Relaxed structures: I-42d AgAlS2(110) on P-3m1 BaMg2As2(0001)

3 cells of AgAlS2(110) on 7 of BaMg2As2(0001), with [1-10] along [1-100]; the film is strained by +1.4% and −4.1% in the plane and +1.0% along its normal. The learned potential PET-MAD placed the film on the substrate, for up to three pairs of terminations. DFT then relaxed up to 6 Å on each side of the interface, with the rest of the substrate held and the rest of the film rigid, and the same atoms of each slab alone.

The interface (27 Ag, 27 Al, 42 As, 21 Ba, 42 Mg and 54 S atoms), relaxed in r2SCAN+rVV10:
213
Lattice="0 7.7389 0 -15.6381 -3.8694 0 0 0 53.76" pbc="T T F"
Mg -13.409 -2.578 6.827
Mg -11.175 1.292 6.827
Mg -6.707 1.292 6.827
Mg -2.239 1.292 6.827
Mg -8.941 5.161 6.827
Mg -4.473 5.161 6.827
Mg -0.004 5.161 6.827
As -11.173 -1.29 7.404
As -6.705 -1.29 7.404
As -13.407 2.58 7.404
As -8.939 2.58 7.404
As -4.471 2.58 7.404
As -0.003 2.58 7.404
As -2.237 6.449 7.404
Ba -15.636 -3.865 9.601
Ba -13.402 0.005 9.601
Ba -8.934 0.005 9.601
Ba -4.466 0.005 9.601
Ba -11.168 3.874 9.601
Ba -6.7 3.874 9.601
Ba -2.232 3.874 9.601
As -13.404 -2.58 11.707
As -11.17 1.29 11.707
As -6.702 1.29 11.707
As -2.234 1.29 11.707
As -8.936 5.159 11.707
As -4.468 5.159 11.707
As 0 5.159 11.707
Mg -11.17 -1.29 12.505
Mg -6.702 -1.29 12.505
Mg -13.404 2.58 12.505
Mg -8.936 2.58 12.505
Mg -4.468 2.58 12.505
Mg 0 2.58 12.505
Mg -2.234 6.449 12.505
Mg -13.404 -2.58 14.402
Mg -11.17 1.29 14.402
Mg -6.702 1.29 14.402
Mg -2.234 1.29 14.402
Mg -8.936 5.159 14.402
Mg -4.468 5.159 14.402
Mg 0 5.159 14.402
As -11.17 -1.29 15.201
As -6.702 -1.29 15.201
As -13.404 2.58 15.201
As -8.936 2.58 15.201
As -4.468 2.58 15.201
As 0 2.58 15.201
As -2.234 6.449 15.201
Ba -13.404 0 17.318
Ba -8.936 0 17.318
Ba -4.468 0 17.318
Ba 0 0 17.318
Ba -11.17 3.869 17.318
Ba -6.702 3.869 17.318
Ba -2.234 3.869 17.318
As -13.404 -2.58 19.436
As -11.17 1.29 19.436
As -6.702 1.29 19.436
As -2.234 1.29 19.436
As -8.936 5.159 19.436
As -4.468 5.159 19.436
As 0 5.159 19.436
Mg -11.17 -1.29 20.234
Mg -6.702 -1.29 20.234
Mg -13.404 2.58 20.234
Mg -8.936 2.58 20.234
Mg -4.468 2.58 20.234
Mg 0 2.58 20.234
Mg -2.234 6.449 20.234
Mg -13.404 -2.58 22.131
Mg -11.17 1.29 22.131
Mg -6.702 1.29 22.131
Mg -2.234 1.29 22.131
Mg -8.936 5.159 22.131
Mg -4.468 5.159 22.131
Mg 0 5.159 22.131
As -11.17 -1.29 22.93
As -6.702 -1.29 22.93
As -13.404 2.58 22.93
As -8.936 2.58 22.93
As -4.468 2.58 22.93
As 0 2.58 22.93
As -2.234 6.449 22.93
Ba -13.38 0.013 25.023
Ba -8.928 0.031 25.044
Ba -15.632 3.819 25.015
Ba -11.149 3.841 24.984
Ba -4.467 0.013 25.07
Ba -6.73 3.864 25.076
Ba -2.238 3.892 25.077
As -13.372 -2.641 26.8
As -9.051 5.201 26.951
As -2.058 1.301 27.064
As -11.113 1.345 27.195
As -4.625 5.155 27.247
As -6.476 1.309 27.405
As -0.065 5.125 27.707
Mg -11.261 -1.312 27.801
Mg -15.325 -1.381 27.916
Mg -6.994 -1.287 27.92
Mg -13.373 2.72 28
Mg -8.905 2.778 28.017
Mg -2.527 6.583 27.963
Mg -4.074 2.674 28.115
Ag -5.681 4.711 29.637
Ag -1.306 1.027 29.697
Ag -10.999 1.127 29.755
S -12.796 -0.898 29.881
Al -6.699 1.33 29.89
Al -1.044 5.004 30.017
S -7.782 3.23 30.148
S -2.491 3.212 30.199
S -7.657 -0.685 30.286
S -12.825 3.103 30.435
S -2.441 6.665 30.35
Al -12.028 -2.627 30.913
S -5.061 1.277 31.544
S -15.4 0.967 31.902
S -10.149 4.974 32.03
Ag -13.947 -1.11 32.109
Al -8.898 -0.895 32.138
Al -3.751 3.023 32.057
S -15.556 -3.051 32.202
S -10.328 0.839 32.237
Al -14.257 2.851 32.169
S -5.136 4.775 32.245
Ag -3.939 -0.768 32.413
Ag -8.779 2.78 32.359
Ag -6.009 0.974 33.899
S -2.508 2.779 33.927
S -7.633 -1.006 33.995
S -12.914 2.8 33.98
Al -11.542 1.032 34.133
Al -1.122 1.023 34.114
Ag -1.038 4.84 34.097
Al -6.339 4.901 34.135
Ag -11.491 4.871 34.165
S -12.869 -0.764 34.359
S -7.537 3.034 34.449
S -2.412 6.941 34.373
S -15.502 -2.701 35.997
S -10.289 1.168 35.997
S -5.076 5.037 35.997
Al -14.165 -0.917 36.184
Ag -8.885 -0.912 36.181
Al -3.739 -0.916 36.184
Ag -14.098 2.957 36.181
Al -8.952 2.953 36.184
Ag -3.672 2.957 36.181
S -15.495 0.872 36.374
S -5.07 0.872 36.374
S -10.283 4.741 36.374
S -12.89 -1.064 38.031
S -7.677 2.805 38.031
S -2.464 6.675 38.031
Al -11.559 -2.851 38.222
Ag -11.492 1.02 38.225
Al -6.346 1.018 38.222
Ag -1.067 1.02 38.225
Ag -6.28 4.89 38.225
Al -1.133 4.888 38.222
S -7.681 -0.768 38.408
S -12.893 3.101 38.408
S -2.468 3.101 38.408
S -15.502 1.168 40.073
S -5.076 1.168 40.073
S -10.289 5.037 40.073
Ag -14.098 -0.912 40.257
Al -8.952 -0.916 40.259
Al -14.165 2.953 40.259
Ag -8.885 2.957 40.257
Al -3.739 2.953 40.259
Ag -3.672 6.827 40.257
S -15.495 -2.998 40.449
S -10.283 0.872 40.449
S -5.07 4.741 40.449
S -7.727 -1.08 42.164
S -12.94 2.79 42.164
S -2.514 2.789 42.164
Al -11.573 1.01 42.282
Ag -6.316 1.008 42.258
Al -1.147 1.01 42.282
Ag -11.529 4.878 42.258
Al -6.36 4.879 42.282
Ag -1.103 4.878 42.258
S -12.919 -0.766 42.482
S -7.706 3.103 42.482
S -2.493 6.973 42.482
S -15.41 -2.768 44.057
S -10.197 1.102 44.057
S -4.985 4.971 44.057
Al -14.217 -0.881 44.338
Al -3.792 -0.881 44.338
Al -9.005 2.988 44.338
S -15.503 0.966 44.484
S -5.078 0.966 44.484
S -10.291 4.836 44.484
Ag -8.664 -0.872 44.646
Ag -13.877 2.998 44.646
Ag -3.452 2.998 44.646
Al -6.839 0.853 45.849
Al -12.052 4.722 45.849
Al -1.627 4.722 45.849
Ag -11.884 1.114 45.869
Ag -1.459 1.114 45.869
Ag -6.671 4.983 45.869
S -13.049 -1.084 46.227
S -7.837 2.785 46.227
S -2.624 6.655 46.227
S -7.625 -0.802 46.944
S -12.838 3.068 46.944
S -2.413 3.068 46.944

The strained slab of I-42d AgAlS2(110) alone (27 Ag, 27 Al and 54 S atoms), relaxed in r2SCAN+rVV10:
108
Lattice="0 7.7389 0 -15.6381 -3.8694 0 0 0 30.72" pbc="T T F"
S -12.829 -1.037 6.63
S -7.617 2.832 6.631
S -2.404 6.702 6.631
S -7.821 -0.752 7.341
S -13.033 3.118 7.341
S -2.608 3.118 7.341
Al -12.02 -2.692 7.72
Ag -11.871 0.916 7.713
Ag -1.446 0.916 7.713
Al -6.808 1.177 7.72
Ag -6.658 4.785 7.713
Al -1.595 5.047 7.72
Ag -13.871 -0.959 8.919
Ag -8.658 2.91 8.92
Ag -3.446 6.78 8.919
S -15.481 1.065 9.095
S -5.056 1.065 9.095
S -10.268 4.935 9.095
Al -8.987 -0.952 9.239
Al -14.2 2.917 9.238
Al -3.774 2.917 9.239
S -15.403 -2.941 9.52
S -10.191 0.928 9.52
S -4.978 4.798 9.52
S -7.692 -1.069 11.092
S -12.904 2.801 11.092
S -2.479 2.801 11.092
Ag -11.52 -2.829 11.329
Al -11.562 1.025 11.304
Ag -6.307 1.04 11.328
Al -1.137 1.025 11.304
Al -6.35 4.894 11.304
Ag -1.095 4.91 11.329
S -12.938 -0.747 11.412
S -7.725 3.122 11.413
S -2.513 6.992 11.413
S -15.49 -2.704 13.136
S -10.277 1.165 13.136
S -5.065 5.035 13.136
Al -14.153 -0.919 13.322
Ag -8.874 -0.915 13.32
Al -3.728 -0.919 13.322
Ag -14.086 2.954 13.32
Al -8.94 2.95 13.322
Ag -3.661 2.954 13.32
S -15.484 0.869 13.512
S -5.059 0.869 13.512
S -10.271 4.739 13.512
S -12.878 -1.067 15.17
S -7.666 2.803 15.17
S -2.453 6.672 15.17
Al -11.547 -2.854 15.361
Ag -11.481 1.018 15.364
Al -6.335 1.015 15.361
Ag -1.056 1.018 15.364
Ag -6.269 4.887 15.364
Al -1.122 4.885 15.361
S -7.669 -0.771 15.547
S -12.882 3.098 15.547
S -2.457 3.098 15.547
S -15.49 1.165 17.212
S -5.065 1.165 17.212
S -10.277 5.035 17.212
Ag -14.086 -0.915 17.396
Al -8.94 -0.919 17.398
Al -14.153 2.95 17.398
Ag -8.874 2.954 17.396
Al -3.728 2.95 17.398
Ag -3.661 6.824 17.396
S -15.484 -3 17.588
S -10.271 0.869 17.588
S -5.059 4.739 17.588
S -7.715 -1.083 19.303
S -12.928 2.787 19.303
S -2.503 2.787 19.303
Al -11.562 1.007 19.421
Ag -6.305 1.006 19.397
Al -1.136 1.007 19.421
Ag -11.518 4.875 19.397
Al -6.349 4.877 19.421
Ag -1.092 4.875 19.397
S -12.908 -0.769 19.621
S -7.695 3.101 19.621
S -2.482 6.97 19.621
S -15.399 -2.77 21.196
S -10.186 1.099 21.196
S -4.973 4.968 21.196
Al -14.206 -0.884 21.477
Al -3.781 -0.884 21.477
Al -8.993 2.986 21.477
S -15.492 0.963 21.623
S -5.067 0.963 21.623
S -10.279 4.833 21.623
Ag -8.653 -0.874 21.785
Ag -13.866 2.995 21.785
Ag -3.44 2.995 21.785
Al -6.828 0.85 22.988
Ag -11.873 1.111 23.007
Ag -1.448 1.111 23.007
Al -12.041 4.72 22.988
Al -1.615 4.72 22.988
Ag -6.66 4.981 23.007
S -13.038 -1.087 23.366
S -7.825 2.782 23.366
S -2.613 6.652 23.366
S -7.614 -0.805 24.082
S -12.827 3.065 24.082
S -2.401 3.065 24.082
